Relaxed structures from a DFT study of an O vacancy near the interface of amorphous Al2O3 on amorphous InGaZn4O7

They can include metastable forms and reference structures, such as a clean host or a free molecule. Learned potentials proposed many of the starting structures, and made any amorphous part.

A periodic cell (Al52Ga11In11O154Zn44), relaxed in HSE06:
272
Lattice="11 0 0 0 11 0 0 0 25.5228" pbc="T T T"
Al 3.645 1.331 0.028
Zn 3.585 4.398 0.041
Zn 0.559 1.315 0.144
O 5.587 3.956 0.146
O 8.531 7.622 0.212
Al 10.691 4.564 0.307
Zn 2.232 6.985 0.379
Zn 10.518 7.889 0.409
Zn 5.133 8.604 0.389
Ga 6.685 0.44 0.5
In 7.417 5.678 0.522
O 7.012 9.656 0.586
O 3.248 8.842 0.743
Zn 8.623 2.293 1.42
O 3 5.612 1.417
O 6.042 7.101 1.453
O 3.98 1.876 1.682
O 10.443 1.545 1.755
O 7.759 4.073 2.026
O 0.922 7.642 2.042
O 6.901 1.353 2.076
O 10.888 4.461 2.084
In 7.78 8.336 2.136
In 5.731 3.184 2.296
Zn 4.433 6.499 2.425
Zn 1.329 5.723 2.566
Zn 2.407 8.944 2.566
O 9.519 9.449 2.809
Zn 10.757 10.935 2.794
O 8.948 6.719 2.952
O 1.716 10.704 3.01
Ga 3.065 0.995 3.053
Zn 0.308 2.772 3.128
O 4.812 4.827 3.349
Zn 10.511 7.819 3.484
O 3.781 7.944 3.617
O 6.952 9.513 3.618
In 8.962 4.77 3.656
O 2.171 2.471 3.797
O 4.446 0.101 3.854
Zn 6.39 0.65 3.87
O 5.876 2.551 4.336
O 1.939 5.551 4.434
O 9.958 3.096 4.505
Zn 5.261 8.977 4.453
Ga 8.658 9.947 4.517
In 3.27 3.957 4.724
O 10.265 0.059 4.777
Zn 5.729 5.671 4.84
O 0.811 8.299 4.909
Zn 2.568 7.358 5.082
O 7.642 5.197 5.316
Zn 0.945 10.264 5.314
O 7.712 0.305 5.385
O 9.02 8.347 5.451
O 6.137 7.38 5.609
Zn 4.235 0.497 5.732
In 0.215 4.94 5.729
Zn 9.38 1.583 5.806
Ga 7.883 6.969 5.997
O 4.644 4.576 6.105
O 2.377 0.258 6.197
In 6.455 3.223 6.209
O 5.062 9.788 6.21
O 1.766 3.676 6.621
In 10.67 7.933 6.718
Zn 1.484 1.743 6.948
O 3.179 7.808 6.865
Zn 6.612 10.838 6.926
O 5.344 1.488 7.02
O 8.146 2.405 7.155
Zn 5.205 8.195 7.288
O 0.657 9.561 7.428
O 10.686 1.533 7.545
Zn 2.712 9.659 7.471
O 0.557 6.253 7.572
O 8.672 7.102 7.727
Zn 4.697 5.128 7.986
O 6.285 4.086 8.208
Zn 2.329 6.836 8.281
Zn 9.66 2.902 8.479
Ga 1.951 3.884 8.492
O 6.725 9.691 8.471
Zn 4.21 1.216 8.571
O 5.578 6.793 8.554
Zn 0.015 10.934 8.635
Zn 6.976 2.378 8.815
O 2.545 2.168 8.861
Zn 7.311 5.68 8.882
O 3.805 10.335 8.935
Zn 10.304 5.722 9.049
O 3.12 5.145 9.11
O 8.805 4.516 9.329
In 8.268 8.605 9.259
O 0.422 4.012 9.468
O 9.519 10.184 9.707
O 5.664 1.427 9.943
O 2.383 7.763 9.917
O 8.559 2.081 10.075
Zn 5.678 10.295 10.111
O 1.164 0.003 10.241
O 10.452 7.158 10.336
Zn 5.497 7.309 10.415
O 7.52 7.103 10.453
In 2.84 9.651 10.716
Ga 8.579 0.422 10.84
In 2.135 1.736 10.946
Ga 8.43 3.702 11.104
Ga 1.098 7.295 11.112
Zn 3.464 5.13 11.221
O 4.764 8.889 11.263
O 7.219 10.359 11.331
Ga 5.397 2.504 11.4
O 6.609 3.917 11.352
Zn 0.426 4.408 11.424
Zn 10.793 10.015 11.408
O 3.698 3.209 11.498
O 3.459 0.358 11.827
Zn 8.984 6.973 11.766
O 9.607 4.937 11.853
O 4.935 6.164 11.955
O 1.714 5.79 12.077
O 1.198 8.86 12.071
O 9.795 0.46 12.191
O 0.745 2.664 12.187
O 9.404 8.678 12.674
Zn 6.463 5.315 12.781
O 8.451 2.646 12.89
Zn 4.726 7.871 12.991
Zn 7.745 9.604 13.032
O 5.628 1.642 13.125
Ga 10.188 2.008 13.153
Al 4.112 0.549 13.422
O 7.997 6.25 13.615
Zn 0.017 8.602 13.713
Zn 9.662 5.294 13.808
O 3.004 7.548 13.893
Al 2.01 6.081 14.043
Ga 7.112 2.428 14.117
Zn 4.309 3.269 14.089
O 6.342 8.341 14.104
Zn 1.581 2.678 14.155
O 2.72 4.433 14.241
O 0.222 6.681 14.24
O 3.206 1.668 14.323
O 6.181 4.075 14.338
O 4.224 9.997 14.338
O 0.19 1.261 14.447
O 10.517 3.736 14.401
O 7.204 10.655 14.609
O 1.238 9.643 14.864
Al 7.56 7.326 14.978
Al 2.853 8.934 14.956
Al 5.788 9.771 15.254
Al 0.359 0.011 15.58
O 7.794 1.891 15.77
O 9.033 7.824 15.853
Al 8.12 0.183 15.987
O 4.335 5.689 16.006
O 1.821 6.013 15.995
O 9.706 10.42 15.964
Al 10.758 3.771 16.115
Al 2.955 4.437 16.149
Al 5.888 4.778 16.059
Al 0.186 6.712 16.062
O 4.595 3.25 16.169
O 6.794 6.378 16.221
O 1.489 3.257 16.266
O 5.328 0.16 16.558
O 10.106 5.418 16.59
O 3.179 8.416 16.597
O 6.369 8.902 16.692
O 7.392 4.159 16.977
Al 9.722 8.963 16.974
O 0.888 0.545 17.086
Al 4.837 1.781 17.108
O 0.323 8.19 17.072
O 9.841 2.878 17.251
Al 3.498 6.491 17.398
Al 1.616 2.001 17.539
Al 7.957 2.536 17.526
Al 8.555 5.355 17.544
O 7.733 0.009 17.73
Al 6.415 7.451 17.782
Al 1.914 8.646 17.833
O 3.283 1.522 17.935
O 3.06 4.726 17.929
Al 6.081 10.241 17.974
O 6.166 2.329 18.203
O 5.013 6.558 18.424
O 7.773 6.586 18.556
O 2.406 7.186 18.62
O 9.477 9.429 18.672
O 2.215 10.028 18.839
O 1.089 2.939 18.931
O 8.783 1.893 19.09
Al 10.192 3.064 19.106
O 9.169 4.57 19.099
O 5.984 8.812 19.064
Al 8.937 0.133 19.242
Al 3.328 0.331 19.245
O 5.086 0.115 19.327
Al 2.508 4.182 19.482
Al 5.735 3.085 19.716
O 6.444 4.681 20.045
O 3.937 3.091 20.084
O 1.133 5.28 20.073
Al 8.175 5.622 20.142
Al 5.185 5.922 20.058
O 0.726 8.402 20.143
Al 10 8.508 20.067
O 10.677 0.237 20.262
Al 2.02 6.948 20.326
Al 1.185 10.134 20.42
O 9.314 7.005 20.455
Al 5.039 8.635 20.549
O 3.568 5.563 20.619
O 7.762 10.791 20.565
O 2.452 0.411 20.786
Al 6.109 0.326 20.864
O 10.525 3.003 20.948
O 3.314 8.322 20.96
O 5.892 2.048 21.136
O 5.859 7.149 21.161
Al 0.575 4.331 21.416
Al 10.754 1.401 21.673
O 9.531 9.177 21.657
O 5.311 9.959 21.659
Al 4.232 2.602 21.82
O 2.196 3.733 22.025
O 8.391 5.52 22
O 1.839 6.628 22.127
Al 9.04 7.268 22.185
Al 8.403 10.453 22.242
O 0.957 10.058 22.353
O 9.254 1.083 22.542
Al 3.284 5.32 22.485
Al 2.359 0.298 22.579
Al 2.982 8.049 22.732
O 3.966 1.126 22.768
O 4.701 4.051 22.776
O 1.083 1.599 22.929
O 10.795 4.803 22.944
O 6.845 0.3 22.986
Al 5.971 7.21 23.037
O 7.645 7.896 23.006
O 4.216 6.808 23.126
Al 8.975 4.546 23.306
O 10.446 7.472 23.266
O 7.561 3.346 23.361
Al 10.623 9.287 23.36
Al 5.08 10.537 23.384
Al 7.91 1.63 23.544
O 3.273 9.821 23.464
Al 0.835 6.337 23.646
Al 1.681 3.251 23.765
Al 6.035 4.173 23.924
O 8.957 9.89 23.915
O 2.291 5.072 24.064
O 6.519 5.839 24.105
O 5.768 8.827 24.086
O 1.955 7.846 24.21
Al 7.708 8.813 24.571
O 3.067 2.737 24.754
Al 2.14 9.555 24.98
O 5.075 0.385 25.081
O 0.418 3.155 25.065
O 9.072 4.7 25.087
O 0.314 9.517 25.06
O 8.024 1.453 25.262
O 0.344 6.136 25.404
O 2.196 0.311 25.454

A periodic cell (Al52Ga11In11O154Zn44), relaxed in HSE06:
272
Lattice="11 0 0 0 11 0 0 0 25.5228" pbc="T T T"
Al 3.636 1.338 0.015
Zn 3.582 4.403 0.028
Zn 0.553 1.327 0.118
O 5.573 3.943 0.134
O 8.535 7.635 0.237
Al 10.699 4.573 0.296
Zn 2.232 6.988 0.394
Zn 10.523 7.888 0.43
Zn 5.135 8.613 0.41
Ga 6.668 0.459 0.511
In 7.42 5.678 0.53
O 7.014 9.678 0.621
O 3.247 8.848 0.748
Zn 8.629 2.351 1.389
O 3.024 5.611 1.414
O 6.054 7.114 1.45
O 10.433 1.564 1.722
O 3.962 1.877 1.669
O 7.758 4.062 2.001
O 0.925 7.629 2.05
O 6.856 1.406 2.097
O 10.907 4.458 2.061
In 7.779 8.323 2.178
In 5.691 3.198 2.299
Zn 4.463 6.48 2.439
Zn 1.35 5.7 2.575
Zn 2.421 8.927 2.581
Zn 10.77 10.957 2.745
O 9.523 9.475 2.818
Ga 3.062 0.973 3.04
O 8.952 6.728 2.999
O 1.7 10.683 3.003
Zn 0.347 2.781 3.1
O 4.942 4.852 3.348
Zn 10.515 7.815 3.502
O 3.782 7.901 3.627
Zn 6.3 0.514 3.732
In 8.952 4.766 3.694
O 6.95 9.49 3.668
O 4.411 10.906 3.712
O 2.169 2.439 3.802
O 2.027 5.477 4.406
Zn 5.18 9.017 4.449
O 5.199 2.394 4.477
O 10.083 3.142 4.536
Ga 8.706 10.092 4.474
O 10.315 0.169 4.746
In 3.447 3.889 4.667
Zn 5.925 5.722 4.92
O 0.837 8.309 4.895
O 7.451 4.593 5.075
Zn 2.569 7.281 5.072
O 7.656 0.473 5.209
Zn 0.996 10.291 5.24
Zn 4.322 0.709 5.574
O 9.089 8.648 5.581
In 0.282 4.963 5.684
O 6.244 7.434 5.699
Zn 9.391 1.681 5.77
O 2.462 0.361 6.079
O 4.673 4.692 6.115
In 6.414 3.186 6.185
O 4.942 9.855 6.22
Zn 1.406 1.815 6.616
O 1.813 3.694 6.64
Ga 7.73 7.97 6.591
In 10.754 8.006 6.743
Zn 6.613 10.866 6.8
O 3.16 7.799 6.853
O 5.444 1.454 7.119
O 8.158 2.357 7.175
Zn 5.082 8.157 7.251
Zn 2.875 9.763 7.325
O 0.808 9.645 7.394
O 10.756 1.591 7.528
O 0.597 6.282 7.552
O 7.19 9.321 7.819
O 8.893 7.226 7.862
Zn 4.691 5.127 7.991
O 6.267 4.068 8.241
Zn 2.341 6.824 8.289
Zn 9.671 2.942 8.443
Ga 1.96 3.83 8.502
Zn 0.151 0.006 8.603
Zn 4.218 1.19 8.579
O 5.583 6.818 8.573
Zn 6.973 2.356 8.782
Zn 7.273 5.666 8.909
O 2.659 2.208 9.016
Zn 10.287 5.794 8.983
O 3.907 10.294 8.956
O 3.117 5.128 9.135
O 8.809 4.559 9.321
O 0.409 4.036 9.439
In 8.371 8.663 9.453
O 9.628 10.274 9.691
O 5.698 1.442 10.016
O 2.396 7.713 9.952
O 8.567 2.115 10.074
O 1.222 0.043 10.294
O 10.437 7.186 10.354
Zn 5.503 7.347 10.429
O 7.508 7.109 10.491
Zn 5.468 10.527 10.574
In 2.808 9.62 10.663
Ga 8.624 0.454 10.79
In 2.223 1.76 11.027
Ga 8.455 3.741 11.08
Ga 1.079 7.291 11.133
O 7.321 10.197 11.106
Zn 3.454 5.172 11.189
O 6.644 3.981 11.347
O 4.733 8.882 11.33
Ga 5.448 2.582 11.427
Zn 0.435 4.402 11.378
Zn 10.834 10.086 11.433
O 3.76 3.268 11.663
O 3.631 0.332 11.764
Zn 8.988 6.938 11.794
O 9.632 4.945 11.865
O 4.933 6.177 11.959
O 1.699 5.79 12.092
O 1.199 8.874 12.07
O 9.718 0.444 12.24
O 0.738 2.659 12.178
O 9.406 8.672 12.661
Zn 6.472 5.351 12.783
O 8.454 2.683 12.892
Zn 4.71 7.836 13.035
Zn 7.779 9.618 13.004
O 5.693 1.61 13.107
Ga 10.176 2.021 13.158
Al 4.162 0.556 13.418
O 8.011 6.249 13.632
Zn 0.012 8.604 13.713
Zn 9.672 5.283 13.823
O 2.984 7.553 13.91
Zn 4.268 3.322 13.989
Ga 7.117 2.454 14.121
Al 1.99 6.086 14.058
O 6.347 8.343 14.093
O 3.194 1.688 14.218
Zn 1.555 2.691 14.173
O 6.155 4.082 14.317
O 2.683 4.442 14.26
O 0.211 6.688 14.254
O 4.225 10.008 14.341
O 0.192 1.244 14.424
O 10.523 3.724 14.419
O 7.211 10.649 14.577
O 1.231 9.649 14.859
Al 7.561 7.331 14.986
Al 2.846 8.947 14.963
Al 5.794 9.768 15.245
Al 0.348 0.012 15.577
O 7.79 1.89 15.763
O 9.031 7.825 15.863
Al 8.11 0.182 15.975
Al 5.873 4.777 16.046
O 4.322 5.686 16.003
O 1.811 6.021 16.015
O 9.696 10.42 15.956
O 4.573 3.239 16.136
Al 10.759 3.777 16.135
Al 0.178 6.721 16.078
Al 2.957 4.424 16.152
O 6.774 6.382 16.212
O 1.486 3.248 16.274
O 5.339 0.168 16.545
O 10.1 5.421 16.597
O 3.176 8.433 16.6
O 6.38 8.909 16.684
O 7.388 4.159 16.958
Al 9.716 8.971 16.98
O 0.877 0.549 17.081
Al 4.832 1.788 17.097
O 0.319 8.204 17.077
O 9.832 2.879 17.256
Al 3.482 6.484 17.398
Al 7.949 2.535 17.523
Al 8.546 5.352 17.547
Al 1.61 1.997 17.552
O 7.733 0.019 17.723
Al 6.405 7.453 17.776
Al 1.912 8.655 17.839
O 3.281 1.517 17.93
O 3.059 4.717 17.932
Al 6.082 10.248 17.972
O 6.157 2.341 18.192
O 5.003 6.56 18.419
O 7.763 6.587 18.548
O 2.399 7.19 18.618
O 9.47 9.438 18.675
O 2.211 10.039 18.84
O 1.08 2.939 18.937
O 8.77 1.899 19.094
Al 10.181 3.067 19.114
O 9.158 4.574 19.101
O 5.975 8.815 19.054
Al 8.934 0.141 19.248
O 5.091 0.121 19.327
Al 3.332 0.335 19.251
Al 2.507 4.186 19.493
Al 5.731 3.088 19.713
O 6.439 4.685 20.038
O 3.934 3.087 20.082
O 1.126 5.289 20.067
Al 8.166 5.631 20.144
Al 5.183 5.928 20.056
O 0.722 8.411 20.14
Al 9.996 8.518 20.073
O 10.674 0.246 20.263
Al 2.015 6.956 20.325
Al 1.183 10.142 20.425
O 9.301 7.017 20.454
Al 5.041 8.637 20.548
O 3.565 5.565 20.613
O 7.762 10.794 20.568
O 2.454 0.413 20.79
Al 6.111 0.33 20.873
O 10.515 3.011 20.951
O 3.315 8.326 20.955
O 5.895 2.054 21.132
O 5.866 7.153 21.158
Al 0.566 4.343 21.412
Al 10.749 1.409 21.676
O 9.528 9.185 21.662
O 5.315 9.957 21.66
Al 4.237 2.603 21.82
O 2.189 3.743 22.01
O 8.383 5.529 21.999
O 1.841 6.638 22.122
Al 9.036 7.276 22.189
Al 8.4 10.458 22.251
O 0.955 10.063 22.356
O 9.252 1.089 22.55
Al 3.284 5.327 22.48
Al 2.359 0.301 22.584
Al 2.985 8.055 22.731
O 3.97 1.128 22.765
O 4.701 4.057 22.768
O 1.084 1.605 22.92
O 10.79 4.819 22.934
O 6.842 0.308 22.983
Al 5.976 7.217 23.045
O 7.647 7.903 23.023
O 4.221 6.815 23.118
Al 8.973 4.555 23.304
O 10.447 7.479 23.26
O 7.561 3.351 23.36
Al 10.621 9.291 23.37
Al 5.082 10.535 23.39
Al 7.904 1.637 23.55
O 3.276 9.822 23.462
Al 0.837 6.348 23.644
Al 1.679 3.26 23.751
Al 6.031 4.178 23.923
O 8.955 9.899 23.924
O 2.291 5.076 24.052
O 6.518 5.842 24.111
O 5.775 8.837 24.103
O 1.963 7.847 24.212
Al 7.71 8.823 24.597
O 3.061 2.742 24.738
O 0.41 3.164 25.038
Al 2.141 9.553 24.984
O 5.071 0.392 25.08
O 9.076 4.711 25.081
O 0.314 9.513 25.066
O 8.004 1.464 25.271
O 2.189 0.317 25.431
O 0.349 6.145 25.397
